Relaxed structures: P212121 GeF2(101) on P63/mmc BN(0001)

1 cell of GeF2(101) on 8 of BN(0001), with [010] along [11-20]; the film is strained by −1.7% and −4.7% in the plane and +4.0% along its normal. The learned potential PET-MAD placed the film on the substrate, for up to three pairs of terminations. DFT then relaxed up to 6 Å on each side of the interface, with the rest of the substrate held and the rest of the film rigid, and the same atoms of each slab alone.

The interface (48 B, 40 F, 20 Ge and 48 N atoms), relaxed in r2SCAN+rVV10:
156
Lattice="5.0046 0 0 0 8.6682 0 0 0 51.84" pbc="T T F"
N 1.268 0.723 6.5
N 3.77 0.723 6.5
B 0.017 1.445 6.501
B 2.519 1.445 6.501
N 0.017 2.89 6.5
N 2.519 2.89 6.5
B 1.268 3.612 6.501
B 3.77 3.612 6.501
N 1.268 5.057 6.5
N 3.77 5.057 6.5
B 0.017 5.779 6.501
B 2.519 5.779 6.501
N 0.017 7.224 6.5
N 2.519 7.224 6.5
B 1.268 7.946 6.501
B 3.77 7.946 6.501
B 1.242 0.713 9.824
B 3.744 0.713 9.824
N 2.493 1.436 9.824
N 4.995 1.436 9.824
B 2.493 2.88 9.824
B 4.995 2.88 9.824
N 1.241 3.603 9.824
N 3.744 3.603 9.824
B 1.242 5.047 9.824
B 3.744 5.047 9.824
N 2.493 5.77 9.824
N 4.995 5.77 9.824
B 2.493 7.214 9.824
B 4.995 7.214 9.824
N 1.241 7.937 9.824
N 3.744 7.937 9.824
N 1.251 0.722 13.192
N 3.753 0.722 13.192
B 0 1.445 13.192
B 2.502 1.445 13.192
N 0 2.889 13.192
N 2.502 2.889 13.192
B 1.251 3.612 13.192
B 3.753 3.612 13.192
N 1.251 5.056 13.192
N 3.753 5.056 13.192
B 0 5.779 13.192
B 2.502 5.779 13.192
N 0 7.223 13.192
N 2.502 7.223 13.192
B 1.251 7.946 13.192
B 3.753 7.946 13.192
B 1.251 0.722 16.428
B 3.753 0.722 16.428
N 0 1.445 16.428
N 2.502 1.445 16.428
B 0 2.889 16.428
B 2.502 2.889 16.428
N 1.251 3.612 16.428
N 3.753 3.612 16.428
B 1.251 5.056 16.428
B 3.753 5.056 16.428
N 0 5.779 16.428
N 2.502 5.779 16.428
B 0 7.223 16.428
B 2.502 7.223 16.428
N 1.251 7.946 16.428
N 3.753 7.946 16.428
N 1.262 0.735 19.697
N 3.764 0.735 19.697
B 0.011 1.457 19.697
B 2.513 1.457 19.695
N 0.011 2.901 19.693
N 2.513 2.902 19.694
B 1.262 3.624 19.695
B 3.765 3.624 19.695
N 1.263 5.068 19.697
N 3.765 5.068 19.696
B 0.011 5.791 19.7
B 2.514 5.791 19.699
N 0.011 7.236 19.7
N 2.514 7.236 19.701
B 1.262 7.958 19.7
B 3.765 7.958 19.701
B 0.036 2.897 22.947
N 3.79 3.617 22.945
B 1.29 0.723 22.994
B 3.792 0.722 22.985
N 0.039 1.448 22.957
N 2.542 1.447 22.994
B 2.541 2.894 22.968
N 1.289 3.615 22.98
B 1.287 5.063 23.003
B 3.792 5.063 22.997
N 0.038 5.785 23.005
N 2.54 5.782 23.017
B 0.038 7.227 23.022
B 2.541 7.224 23.021
N 1.291 7.95 23.023
N 3.791 7.949 23.017
Ge 4.73 2.388 26.028
F 4.269 4.967 26.198
F 0.264 0.635 26.347
F 1.191 6.736 26.604
Ge 2.247 8.27 26.746
F 1.232 2.964 27.005
F 3.746 2.311 27.749
F 3.715 7.086 27.693
Ge 4.885 5.601 27.766
F 1.694 8.537 28.488
F 2.744 4.602 28.553
Ge 2.311 2.893 28.912
Ge 4.773 0.216 29.975
F 4.21 3.073 30.265
F 0.228 7.19 30.536
F 1.156 4.704 30.965
Ge 2.246 6.253 30.984
F 1.039 0.9 31.189
F 3.52 0.179 31.702
Ge 4.769 3.489 31.984
F 3.596 4.967 32.001
F 2.744 2.518 32.453
F 1.752 6.629 32.748
Ge 2.277 0.822 32.982
Ge 4.793 6.884 33.98
F 4.226 1.095 34.234
F 0.242 5.193 34.531
F 1.116 2.738 35.001
Ge 2.267 4.231 34.993
F 1.032 7.542 35.256
F 3.52 6.808 35.712
Ge 4.769 1.45 35.994
F 3.596 2.928 36.011
F 2.744 0.479 36.462
F 1.752 4.59 36.758
Ge 2.277 7.451 36.992
Ge 4.793 4.845 37.99
F 4.226 7.724 38.244
F 0.242 3.154 38.54
F 1.116 0.699 39.011
Ge 2.267 2.192 39.003
F 1.032 5.503 39.266
F 3.52 4.769 39.722
F 3.663 0.961 40.025
Ge 4.76 8.103 39.999
F 2.688 7.134 40.499
F 1.724 2.609 40.72
Ge 2.249 5.421 40.971
Ge 4.836 2.745 42.205
F 0.238 1.018 42.481
F 4.29 5.718 42.525
Ge 2.439 0.068 43.238
F 1.294 7.197 43.263
F 1.311 3.249 43.387
F 3.79 2.671 44.123
Ge 4.877 6.083 44.221
F 3.787 7.607 44.302
F 2.766 4.997 44.736
F 1.797 0.618 44.807
Ge 2.29 3.271 45.107

The strained slab of P212121 GeF2(101) alone (40 F and 20 Ge atoms), relaxed in r2SCAN+rVV10:
60
Lattice="5.0046 0 0 0 8.6682 0 0 0 33.6" pbc="T T F"
Ge 4.81 2.377 7.24
F 0.283 0.648 7.64
F 4.308 4.921 7.566
F 1.246 6.678 8.013
Ge 2.322 8.204 8.125
F 1.287 2.979 8.229
F 3.808 2.357 8.947
Ge 4.92 5.544 9.127
F 3.76 7.057 9.059
F 1.752 8.531 9.841
F 2.753 4.6 9.873
Ge 2.359 2.868 10.145
Ge 4.777 0.18 11.3
F 4.237 3.026 11.575
F 0.228 7.151 11.839
F 1.154 4.669 12.299
Ge 2.26 6.196 12.301
F 1.04 0.866 12.506
F 3.528 0.132 13.018
Ge 4.777 3.442 13.3
F 3.604 4.919 13.318
F 2.752 2.471 13.769
F 1.76 6.582 14.064
Ge 2.285 0.774 14.299
Ge 4.801 6.836 15.296
F 4.234 1.048 15.55
F 0.251 5.145 15.847
F 1.125 2.691 16.317
Ge 2.275 4.183 16.309
F 1.04 7.494 16.572
F 3.528 6.761 17.028
Ge 4.777 1.402 17.31
F 3.604 2.88 17.327
F 2.752 0.432 17.779
F 1.76 4.543 18.074
Ge 2.285 7.403 18.308
Ge 4.801 4.797 19.306
F 4.234 7.677 19.56
F 0.251 3.106 19.857
F 1.125 0.651 20.327
Ge 2.275 2.144 20.319
F 1.04 5.455 20.582
F 3.528 4.722 21.038
F 3.672 0.914 21.341
Ge 4.768 8.055 21.316
F 2.696 7.086 21.816
F 1.732 2.561 22.036
Ge 2.257 5.373 22.287
Ge 4.844 2.697 23.521
F 0.246 0.971 23.797
F 4.298 5.671 23.841
Ge 2.447 0.02 24.554
F 1.302 7.15 24.579
F 1.319 3.202 24.703
F 3.799 2.623 25.439
Ge 4.885 6.036 25.538
F 3.796 7.559 25.618
F 1.805 0.571 26.123
F 2.774 4.95 26.053
Ge 2.298 3.224 26.423
